Relaxed crystal structures

Y5Bi3 (P63/mcm), relaxed in r2SCAN+rVV10:
{"group": "P6_3/mcm", "cell": {"a": 9.131, "c": 6.373}, "sites": [["Y", "4d", "1/3", "2/3", 0], ["Y", "6g", 0.2457, 0, 0.25], ["Bi", "6g", 0.6123, 0, 0.25]]}

Y5Pb3 (P63/mcm), relaxed in r2SCAN+rVV10:
{"group": "P6_3/mcm", "cell": {"a": 9, "c": 6.622}, "sites": [["Y", "4d", "1/3", "2/3", 0], ["Y", "6g", 0.2389, 0, 0.25], ["Pb", "6g", 0.6062, 0, 0.25]]}

Li3Ba2SrBi3 (P63/mcm), relaxed in r2SCAN+rVV10:
{"group": "P6_3/mcm", "cell": {"a": 8.575, "c": 8.976}, "sites": [["Sr", "2b", 0, 0, 0], ["Ba", "4d", "1/3", "2/3", 0], ["Li", "6g", 0.6685, 0, 0.25], ["Bi", "6g", 0.3275, 0, 0.25]]}

Li3Bi (P63/mmc), relaxed in r2SCAN+rVV10:
{"group": "P6_3/mmc", "cell": {"a": 4.764, "c": 8.468}, "sites": [["Li", "2b", 0, 0, 0.25], ["Li", "4f", "1/3", "2/3", 0.5878], ["Bi", "2c", "1/3", "2/3", 0.25]]}

Li8AgBi3 (P63/mcm), relaxed in r2SCAN+rVV10:
{"group": "P6_3/mcm", "cell": {"a": 8.291, "c": 8.473}, "sites": [["Ag", "2a", 0, 0, 0.25], ["Li", "4c", "1/3", "2/3", 0.25], ["Li", "12k", 0.3212, 0, 0.5875], ["Bi", "6g", 0.3417, 0, 0.25]]}

Li3Sr2CaBi3 (P63/mcm), relaxed in r2SCAN+rVV10:
{"group": "P6_3/mcm", "cell": {"a": 8.376, "c": 8.306}, "sites": [["Ca", "2b", 0, 0, 0], ["Sr", "4d", "1/3", "2/3", 0], ["Li", "6g", 0.668, 0, 0.25], ["Bi", "6g", 0.3281, 0, 0.25]]}

Li3BaSr2Bi3 (P63/mcm), relaxed in r2SCAN+rVV10:
{"group": "P6_3/mcm", "cell": {"a": 8.504, "c": 8.755}, "sites": [["Ba", "2b", 0, 0, 0], ["Sr", "4d", "1/3", "2/3", 0], ["Li", "6g", 0.6657, 0, 0.25], ["Bi", "6g", 0.339, 0, 0.25]]}

Li25CaBi9 (P63/mcm), relaxed in r2SCAN+rVV10:
{"group": "P6_3/mcm", "cell": {"a": 8.296, "c": 25.022}, "sites": [["Ca", "2b", 0, 0, 0], ["Li", "2a", 0, 0, 0.25], ["Li", "4c", "1/3", "2/3", 0.25], ["Li", "8h", "1/3", "2/3", 0.0928], ["Li", "12k", 0.6379, 0, 0.0326], ["Li", "12k", 0.7177, 0, 0.1369], ["Li", "12k", 0.3473, 0, 0.1944], ["Bi", "12k", 0.3237, 0, 0.0804], ["Bi", "6g", 0.668, 0, 0.25]]}

Li26MgBi9 (P63/mcm), relaxed in r2SCAN+rVV10:
{"group": "P6_3/mcm", "cell": {"a": 8.273, "c": 25.542}, "sites": [["Mg", "2a", 0, 0, 0.25], ["Li", "4e", 0, 0, 0.0881], ["Li", "4c", "1/3", "2/3", 0.25], ["Li", "8h", "1/3", "2/3", 0.0832], ["Li", "12k", 0.6689, 0, 0.0288], ["Li", "12k", 0.6675, 0, 0.1364], ["Li", "12k", 0.3336, 0, 0.1928], ["Bi", "12k", 0.3336, 0, 0.0828], ["Bi", "6g", 0.6607, 0, 0.25]]}

Li26AgBi9 (P63/mcm), relaxed in r2SCAN+rVV10:
{"group": "P6_3/mcm", "cell": {"a": 8.268, "c": 25.422}, "sites": [["Ag", "2a", 0, 0, 0.25], ["Li", "4e", 0, 0, 0.0881], ["Li", "4c", "1/3", "2/3", 0.25], ["Li", "8h", "1/3", "2/3", 0.082], ["Li", "12k", 0.6698, 0, 0.0292], ["Li", "12k", 0.6587, 0, 0.1372], ["Li", "12k", 0.3165, 0, 0.1955], ["Bi", "12k", 0.333, 0, 0.0833], ["Bi", "6g", 0.6577, 0, 0.25]]}

Li3Ba2EuBi3 (P63/mcm), relaxed in r2SCAN+rVV10:
{"group": "P6_3/mcm", "cell": {"a": 8.56, "c": 8.87}, "sites": [["Eu", "2b", 0, 0, 0], ["Ba", "4d", "1/3", "2/3", 0], ["Li", "6g", 0.6688, 0, 0.25], ["Bi", "6g", 0.3246, 0, 0.25]]}

Ca3Y2Bi3 (P63/mcm), relaxed in r2SCAN+rVV10:
{"group": "P6_3/mcm", "cell": {"a": 9.183, "c": 6.731}, "sites": [["Y", "4d", "1/3", "2/3", 0], ["Ca", "6g", 0.242, 0, 0.25], ["Bi", "6g", 0.6079, 0, 0.25]]}

Ca2Y3Bi3 (P63/mcm), relaxed in r2SCAN+rVV10:
{"group": "P6_3/mcm", "cell": {"a": 9.128, "c": 6.52}, "sites": [["Ca", "4d", "1/3", "2/3", 0], ["Y", "6g", 0.2411, 0, 0.25], ["Bi", "6g", 0.611, 0, 0.25]]}

Li26AgBi9 (P31m), relaxed in r2SCAN+rVV10:
{"group": "P31m", "cell": {"a": 8.185, "c": 11.567}, "sites": [["Bi", "1a", 0, 0, 0], ["Bi", "2b", "1/3", "2/3", 0.0058], ["Ag", "1a", 0, 0, 0.2571], ["Li", "2b", "1/3", "2/3", 0.2537], ["Li", "1a", 0, 0, 0.503], ["Li", "2b", "1/3", "2/3", 0.5035], ["Li", "1a", 0, 0, 0.7509], ["Li", "2b", "1/3", "2/3", 0.7553], ["Bi", "3c", 0.3428, 0, 0.3414], ["Li", "3c", 0.3344, 0, 0.5906], ["Li", "3c", 0.3306, 0, 0.8408], ["Li", "3c", 0.3335, 0, 0.0908], ["Bi", "3c", 0.6675, 0, 0.6721], ["Li", "3c", 0.6647, 0, 0.9222], ["Li", "3c", 0.6745, 0, 0.1734], ["Li", "3c", 0.6753, 0, 0.4223]]}

Li26AgBi9 (P-62m), relaxed in r2SCAN+rVV10:
{"group": "P-62m", "cell": {"a": 8.248, "c": 25.388}, "sites": [["Bi", "1a", 0, 0, 0], ["Bi", "2c", "1/3", "2/3", 0], ["Bi", "2e", 0, 0, 0.3352], ["Bi", "4h", "1/3", "2/3", 0.3329], ["Bi", "6i", 0.3393, 0, 0.1662], ["Bi", "3g", 0.333, 0, 0.5], ["Ag", "2e", 0, 0, 0.2208], ["Li", "2e", 0, 0, 0.1138], ["Li", "2e", 0, 0, 0.447], ["Li", "4h", "1/3", "2/3", 0.1128], ["Li", "4h", "1/3", "2/3", 0.221], ["Li", "4h", "1/3", "2/3", 0.4457], ["Li", "6i", 0.332, 0, 0.0537], ["Li", "6i", 0.3248, 0, 0.2779], ["Li", "6i", 0.3355, 0, 0.3869], ["Li", "3f", 0.6662, 0, 0], ["Li", "6i", 0.6754, 0, 0.1745], ["Li", "6i", 0.6654, 0, 0.332], ["Li", "3g", 0.6661, 0, 0.5]]}
